Relaxed structures: P42/mnm MgH2(110) on P21 Te2O5(001)

4 cells of MgH2(110) on 3 of Te2O5(001), with [1-11] along [1-10]; the film is strained by +2.1% and −2.2% in the plane and +0.6% along its normal. The learned potential PET-MAD placed the film on the substrate, for up to three pairs of terminations. DFT then relaxed up to 6 Å on each side of the interface, with the rest of the substrate held and the rest of the film rigid, and the same atoms of each slab alone.

The strained slab of P42/mnm MgH2(110) alone (96 H and 48 Mg atoms), relaxed in r2SCAN+rVV10:
144
Lattice="4.6808 5.3706 0 -9.3615 5.3706 0 0 0 32" pbc="T T F"
H -2.069 1.237 6.734
H -3.24 3.923 6.734
H -4.41 6.608 6.734
H -5.581 9.293 6.734
H 0.341 0.741 7.942
Mg -2.653 2.581 7.853
H -0.829 3.426 7.942
H -5.648 4.421 7.943
H 1.373 4.421 7.943
Mg -3.824 5.266 7.853
Mg 3.197 5.266 7.853
H -1.999 6.111 7.942
H -6.819 7.107 7.944
H 0.203 7.106 7.943
Mg -4.994 7.951 7.853
H -3.169 8.797 7.942
Mg 0.857 2.581 8.187
Mg -7.334 5.266 8.187
Mg -0.313 5.266 8.187
Mg -1.483 7.952 8.187
H -2.062 1.241 9.254
H -3.232 3.926 9.254
H -4.402 6.612 9.254
H -5.573 9.297 9.254
H 0.858 2.582 10.035
H -7.333 5.268 10.035
H -0.313 5.268 10.035
H -1.483 7.953 10.035
H -0.318 0.42 11.241
Mg -2.065 1.241 11.182
H -1.488 3.106 11.24
Mg -3.235 3.926 11.181
H -4.981 4.747 11.241
H 2.04 4.747 11.241
H -2.658 5.791 11.24
Mg -4.405 6.612 11.181
H -6.151 7.433 11.24
H 0.87 7.433 11.241
H -3.829 8.476 11.24
Mg -5.575 9.297 11.181
Mg -6.745 3.927 11.29
Mg 0.276 3.927 11.29
Mg -7.915 6.612 11.29
Mg -0.894 6.612 11.29
H 0.864 2.586 12.478
H -7.327 5.271 12.478
H -0.306 5.271 12.478
H -1.476 7.957 12.478
H -2.064 1.242 13.169
H -3.234 3.928 13.169
H -4.404 6.613 13.169
H -5.575 9.298 13.169
H 0.296 0.73 14.418
Mg -2.648 2.587 14.413
Mg 0.862 2.584 14.412
H -0.874 3.415 14.418
H -5.591 4.439 14.407
H 1.43 4.439 14.407
Mg -7.329 5.269 14.412
Mg -3.819 5.272 14.413
Mg -0.308 5.269 14.412
Mg 3.202 5.272 14.413
H -2.044 6.101 14.418
H -6.761 7.125 14.407
H 0.26 7.125 14.407
Mg -4.989 7.958 14.413
Mg -1.478 7.955 14.412
H -3.215 8.786 14.418
H -2.061 1.243 15.655
H -3.231 3.929 15.655
H -4.402 6.614 15.655
H -5.572 9.299 15.655
H 0.861 2.585 16.346
H -7.33 5.27 16.346
H -0.309 5.27 16.346
H -1.479 7.955 16.346
H -0.325 0.411 17.584
Mg -2.063 1.241 17.589
H -1.495 3.097 17.584
Mg -6.744 3.93 17.59
Mg -3.234 3.927 17.589
Mg 0.277 3.93 17.59
H -4.97 4.758 17.595
H 2.051 4.758 17.595
H -2.666 5.782 17.584
Mg -7.914 6.615 17.59
Mg -4.404 6.612 17.589
Mg -0.893 6.615 17.59
H -6.14 7.443 17.595
H 0.881 7.443 17.595
H -3.836 8.467 17.584
Mg -5.574 9.297 17.589
H 0.864 2.586 18.832
H -7.327 5.271 18.832
H -0.306 5.271 18.832
H -1.476 7.957 18.832
H -2.064 1.242 19.523
H -3.234 3.928 19.523
H -4.404 6.613 19.523
H -5.575 9.298 19.523
H 0.282 0.717 20.74
Mg -2.653 2.584 20.714
H -0.888 3.403 20.74
H -5.586 4.445 20.742
H 1.435 4.445 20.742
Mg -3.823 5.269 20.714
Mg 3.198 5.269 20.714
H -2.058 6.088 20.74
H -6.757 7.131 20.742
H 0.264 7.131 20.742
Mg -4.993 7.955 20.714
H -3.229 8.773 20.74
Mg 0.858 2.581 20.817
Mg -7.333 5.266 20.817
Mg -0.312 5.266 20.817
Mg -1.482 7.952 20.817
H -2.064 1.241 21.957
H -3.234 3.927 21.957
H -4.404 6.612 21.957
H -5.574 9.297 21.957
H 0.86 2.579 22.737
H -7.331 5.265 22.737
H -0.31 5.265 22.737
H -1.48 7.95 22.737
Mg -2.07 1.24 23.804
Mg -3.24 3.925 23.804
Mg -4.41 6.611 23.804
Mg -5.58 9.296 23.804
H -0.385 0.395 24.037
H -1.555 3.081 24.037
H -4.927 4.77 24.036
H 2.094 4.77 24.036
H -2.725 5.766 24.037
H -6.097 7.455 24.036
H 0.924 7.455 24.036
H -3.895 8.451 24.037
Mg -6.75 3.924 24.152
Mg 0.272 3.924 24.152
Mg -7.92 6.609 24.152
Mg -0.899 6.609 24.152
H 0.857 2.582 25.264
H -7.334 5.267 25.264
H -0.313 5.267 25.264
H -1.483 7.952 25.264
